Relaxed structures: Nb(110) on SrO-ended SrTiO3(001) (cubic perovskite structure)

The metal film is strained to fit the substrate, and the learned potential PET-MAD placed it. DFT then relaxed the substrate's upper half and the film's two nearest planes, with the rest of the film rigid.

The substrate's slab alone (45 O, 15 Sr and 15 Ti atoms), relaxed in r2SCAN+rVV10:
75
Lattice="3.8971 3.8971 0 -11.6912 7.7941 0 0 0 30.5912" pbc="T T F"
O -0.046 1.911 5.501
O -1.991 3.857 5.5
O 1.906 3.857 5.5
O -7.84 5.808 5.501
O -3.943 5.808 5.501
O -0.046 5.808 5.501
O -9.785 7.754 5.5
O -5.888 7.754 5.5
O -1.991 7.754 5.5
O -7.84 9.705 5.501
Ti -1.901 1.997 5.595
Ti 1.996 1.997 5.595
Ti -5.798 5.894 5.595
Ti -1.901 5.894 5.595
Ti -5.798 9.791 5.595
Sr 0.014 0.015 7.338
Sr -3.884 3.912 7.338
Sr 0.013 3.912 7.338
Sr -7.781 7.809 7.338
Sr -3.884 7.809 7.338
O -1.96 1.939 7.431
O 1.937 1.939 7.431
O -5.857 5.836 7.431
O -1.96 5.836 7.431
O -5.857 9.733 7.431
Ti -1.949 1.949 9.405
O 0 1.949 9.405
Ti 1.949 1.949 9.405
O -5.846 3.897 9.405
O -1.949 3.897 9.405
O 1.949 3.897 9.405
O -7.794 5.846 9.405
Ti -5.846 5.846 9.405
O -3.897 5.846 9.405
Ti -1.949 5.846 9.405
O 0 5.846 9.405
O -9.743 7.794 9.405
O -5.846 7.794 9.405
O -7.794 9.743 9.405
Ti -5.846 9.743 9.405
O -1.95 1.948 11.322
O 1.948 1.948 11.322
Sr -3.898 3.896 11.269
Sr -0.001 3.896 11.269
Sr 3.896 3.896 11.269
O -5.847 5.845 11.322
O -1.95 5.845 11.322
Sr -7.795 7.793 11.269
Sr -3.898 7.793 11.269
O -5.847 9.742 11.322
Ti -1.949 1.948 13.334
O -0.001 1.948 13.283
Ti 1.948 1.948 13.334
O -1.949 3.897 13.283
O 1.948 3.897 13.283
O -7.795 5.845 13.283
Ti -5.846 5.845 13.334
O -3.898 5.845 13.283
Ti -1.949 5.845 13.334
O -0.001 5.845 13.283
O -9.744 7.794 13.283
O -5.846 7.794 13.283
O -1.949 7.794 13.283
O -7.795 9.742 13.283
Ti -5.846 9.742 13.334
Sr -3.898 3.896 15.027
Sr -0.001 3.896 15.027
Sr 3.896 3.896 15.027
Sr -7.795 7.793 15.027
Sr -3.898 7.793 15.027
O -1.949 1.948 15.232
O 1.948 1.949 15.232
O -5.846 5.845 15.232
O -1.949 5.846 15.232
O -5.846 9.743 15.232

The strained film alone (40 Nb atoms), relaxed in r2SCAN+rVV10:
40
Lattice="3.8971 3.8971 0 -11.6912 7.7941 0 0 0 30.5912" pbc="T T F"
Nb -1.724 1.851 17.607
Nb 1.393 3.02 17.607
Nb -4.063 3.41 17.607
Nb -0.945 4.579 17.607
Nb -6.401 4.968 17.607
Nb -3.283 6.138 17.607
Nb -8.739 6.527 17.607
Nb -5.621 7.696 17.607
Nb -11.077 8.086 17.607
Nb -7.96 9.255 17.607
Nb -0.168 2.435 19.863
Nb 2.95 3.604 19.863
Nb -2.506 3.993 19.863
Nb 0.611 5.163 19.863
Nb -4.844 5.552 19.863
Nb -1.727 6.721 19.863
Nb -7.183 7.111 19.863
Nb -4.065 8.28 19.863
Nb -9.521 8.67 19.863
Nb -6.403 9.839 19.863
Nb -1.728 1.849 22.219
Nb 1.39 3.019 22.219
Nb -4.066 3.408 22.219
Nb -0.948 4.577 22.219
Nb -6.404 4.967 22.219
Nb -3.287 6.136 22.219
Nb -8.742 6.526 22.219
Nb -5.625 7.695 22.219
Nb -11.081 8.085 22.219
Nb -7.963 9.254 22.219
Nb -0.169 2.434 24.549
Nb 2.949 3.603 24.549
Nb -2.507 3.993 24.549
Nb 0.611 5.162 24.549
Nb -4.845 5.552 24.549
Nb -1.728 6.721 24.549
Nb -7.184 7.11 24.549
Nb -4.066 8.28 24.549
Nb -9.522 8.669 24.549
Nb -6.404 9.838 24.549
